Relaxed surfaces of Ca2Ir2O7 (Imma)

Miller indices refer to the conventional cell with roughly a = 7.2 Å, b = 10.1 Å, c = 7.3 Å. A slab's termination, or an adsorbate's site, needn't be the most stable one. Unless it was free, the lattice is the bulk crystal's, which may come from another functional.

A (011) slab (8 Ca, 8 Ir and 28 O atoms, net moment 3 μB), relaxed in RPBE with the first 18 atoms held:
44
Lattice="7.3166 0 0 3.6711 6.329 0 0 0 25.8173" pbc="T T F"
Ca 3.856 2.221 11.155
Ca 7.515 2.221 11.155
Ca 5.692 5.386 11.155
Ir 9.35 5.386 11.155
O 10.917 6.288 11.944
O 5.6 3.225 12.221
O 4.35 0.047 12.255
O 2.224 3.739 12.255
O 2.643 1.522 13.562
O 7.624 2.635 13.882
O 6.105 5.272 13.882
Ca 0.291 0.168 14.181
Ir 3.949 0.168 14.181
Ir 2.126 3.332 14.181
Ir 5.785 3.332 14.181
O 5.465 1.392 14.481
O 3.946 4.029 14.481
O 8.926 5.142 14.801
O 9.771 5.628 7.493
O 3.757 0.475 7.783
O 2.295 3.011 7.783
Ca 7.593 4.373 8.049
Ir 1.926 1.11 8.107
O 7.37 1.787 8.093
O 5.243 5.479 8.093
Ir 5.56 1.068 8.177
Ir 3.714 4.273 8.177
O 4.974 2.865 8.829
O 5.562 0.77 10.112
O 2.041 1.176 10.067
O 3.457 4.425 10.112
O 7.774 4.478 10.238
O 3.531 0.331 16.069
O 2.058 2.888 16.069
O 6.026 3.471 16.106
O 0.732 0.421 16.335
Ca 5.944 1.258 17.233
Ca 4.071 4.51 17.233
Ca 7.849 4.521 17.237
Ir 2.183 1.257 17.339
O 9.615 5.538 17.908
O 3.703 2.133 18.014
O 8.202 2.167 18.294
O 5.99 6.008 18.294

A (011) slab with H added as an adsorbate (8 Ca, 1 H, 8 Ir and 28 O atoms, net moment 3.7 μB), relaxed in RPBE with the first 32 atoms held:
45
Lattice="-3.6455 6.329 0 -7.3166 0 0 0 0 25.8173" pbc="T T F"
O -4.862 5.628 6.243
O -3.56 0.475 6.533
O -5.021 3.011 6.533
O -7.263 1.787 6.843
Ca -7.04 4.373 6.799
O -9.39 5.479 6.843
Ir -5.39 1.11 6.857
Ir -1.757 1.068 6.927
Ir -3.603 4.273 6.927
O -2.343 2.865 7.579
O -5.275 1.176 8.817
O -1.755 0.77 8.862
O -3.86 4.425 8.862
O -6.859 4.478 8.988
Ca -7.118 2.221 9.905
Ca -3.46 2.221 9.905
Ca -8.941 5.386 9.905
Ir -5.283 5.386 9.905
O -3.716 6.288 10.694
O -2.966 0.047 11.005
O -9.034 3.225 10.971
O -5.093 3.739 11.005
O -4.674 1.522 12.312
O -7.009 2.635 12.632
O -8.528 5.272 12.632
Ca -7.026 0.168 12.931
Ir -3.367 0.168 12.931
Ir -8.848 3.332 12.931
Ir -5.19 3.332 12.931
O -1.852 1.392 13.231
O -3.371 4.029 13.231
O -5.707 5.142 13.551
O -3.759 0.314 14.845
O -5.26 2.919 14.845
O -8.668 3.435 14.913
O -6.702 0.352 15.108
Ca -1.489 1.258 15.825
Ca -3.301 4.407 15.825
Ca -6.884 4.46 15.865
Ir -5.194 1.221 16.1
O -3.654 2.107 16.79
O -5.1 5.488 16.928
O -6.501 2.16 17.017
O -8.683 5.947 17.016
H -5.107 5.483 17.897
